Relaxed structures: R-3m Bi(0001) on Fm-3m PaN(111)

4 cells of Bi(0001) on 7 of PaN(111), with [2-1-10] along [2-31]; the film is strained by +2.1% and +2.1% in the plane and −2.6% along its normal. The learned potential PET-MAD placed the film on the substrate, for up to three pairs of terminations. DFT then relaxed up to 6 Å on each side of the interface, with the rest of the substrate held and the rest of the film rigid, and the same atoms of each slab alone.

The interface (Bi24N35Pa35), relaxed in r2SCAN+rVV10:
94
Lattice="-1.7449 9.0668 0 -6.9796 -6.0446 0 0 0 38.4" pbc="T T F"
N -5.234 -3.035 6.759
N -6.979 -0.013 6.759
N -3.489 -0.013 6.759
N -5.234 3.009 6.759
N -1.744 3.009 6.759
N -3.489 6.032 6.759
N -1.744 9.054 6.759
Pa -6.975 -4.042 7.629
Pa -5.231 -1.02 7.629
Pa -1.741 -1.02 7.629
Pa -6.975 2.002 7.629
Pa -3.486 2.002 7.629
Pa -5.231 5.025 7.629
Pa -1.741 5.025 7.629
N -6.98 -2.02 9.276
N -3.49 -2.02 9.276
N -5.235 1.002 9.276
N -1.745 1.002 9.276
N -6.98 4.025 9.276
N -3.49 4.025 9.276
N -1.745 7.047 9.276
Pa -5.224 -3.028 10.606
Pa -6.969 -0.006 10.606
Pa -3.479 -0.006 10.606
Pa -8.714 3.016 10.606
Pa -5.224 3.016 10.606
Pa -1.734 3.016 10.606
Pa -3.479 6.039 10.606
N -6.98 -4.03 12.055
N -5.235 -1.007 12.055
N -1.745 -1.007 12.055
N -6.98 2.015 12.055
N -3.49 2.015 12.055
N -5.235 5.037 12.055
N -1.745 5.037 12.055
Pa -6.98 -2.015 13.479
Pa -3.49 -2.015 13.479
Pa -5.235 1.007 13.479
Pa -1.745 1.007 13.479
Pa -6.98 4.03 13.479
Pa -3.49 4.03 13.479
Pa -1.745 7.052 13.479
N -5.241 -3.022 14.915
N -6.979 -0.004 14.912
N -3.492 -0.002 14.92
N -5.235 3.025 14.914
N -1.75 3.022 14.912
N -3.488 6.049 14.912
N -1.747 9.064 14.916
Pa -6.988 -4.034 16.332
Pa -5.237 -1.008 16.345
Pa -1.749 -1.009 16.349
Pa -6.978 2.01 16.33
Pa -3.492 2.013 16.344
Pa -5.234 5.041 16.332
Pa -1.747 5.035 16.334
N -6.981 4.028 17.749
N -6.983 -2.007 17.776
N -3.489 -1.994 17.79
N -5.223 0.994 17.781
N -1.776 1 17.79
N -3.488 4.027 17.767
N -1.754 7.048 17.776
Pa -6.968 -6.034 19.162
Pa -5.226 -3.04 19.162
Pa -6.996 0.009 19.182
Pa -3.502 -0.001 19.235
Pa -5.255 3.014 19.164
Pa -1.735 3.021 19.18
Pa -3.497 6.012 19.186
Bi -1.458 -1.143 21.843
Bi -7.114 -4.152 21.934
Bi -5.521 -1.184 21.871
Bi -6.833 2.079 21.935
Bi -3.562 2.34 21.896
Bi -1.752 5.02 22.039
Bi -5.316 5.219 21.956
Bi -3.462 -0.057 23.844
Bi -6.14 -0.536 25.93
Bi -2.596 2.494 25.919
Bi -6.979 3.991 25.905
Bi -3.482 6.977 25.939
Bi -6.983 -3.077 27.519
Bi -3.493 -0.055 27.519
Bi -7.856 1.456 27.519
Bi -4.366 4.479 27.519
Bi -4.38 -2.564 30.031
Bi -0.89 0.458 30.031
Bi -5.252 1.969 30.031
Bi -1.763 4.992 30.031
Bi -6.12 -0.55 31.585
Bi -2.63 2.472 31.585
Bi -6.992 3.983 31.585
Bi -3.503 7.006 31.585

The strained slab of R-3m Bi(0001) alone (Bi24), relaxed in r2SCAN+rVV10:
24
Lattice="-1.7449 9.0668 0 -6.9796 -6.0446 0 0 0 23.04" pbc="T T F"
Bi -7.006 -3.015 6.691
Bi -3.516 0.008 6.691
Bi -7.879 1.519 6.691
Bi -4.389 4.541 6.691
Bi -4.391 -2.519 8.283
Bi -0.901 0.503 8.283
Bi -5.264 2.014 8.283
Bi -1.774 5.036 8.283
Bi -6.143 -0.523 10.708
Bi -2.653 2.5 10.708
Bi -7.015 4.011 10.708
Bi -3.525 7.033 10.708
Bi -7.017 -3.051 12.274
Bi -3.527 -0.028 12.274
Bi -7.889 1.483 12.274
Bi -4.399 4.505 12.274
Bi -4.413 -2.538 14.785
Bi -0.923 0.485 14.785
Bi -5.286 1.996 14.785
Bi -1.796 5.018 14.785
Bi -6.153 -0.524 16.34
Bi -2.663 2.499 16.34
Bi -7.026 4.01 16.34
Bi -3.536 7.032 16.34
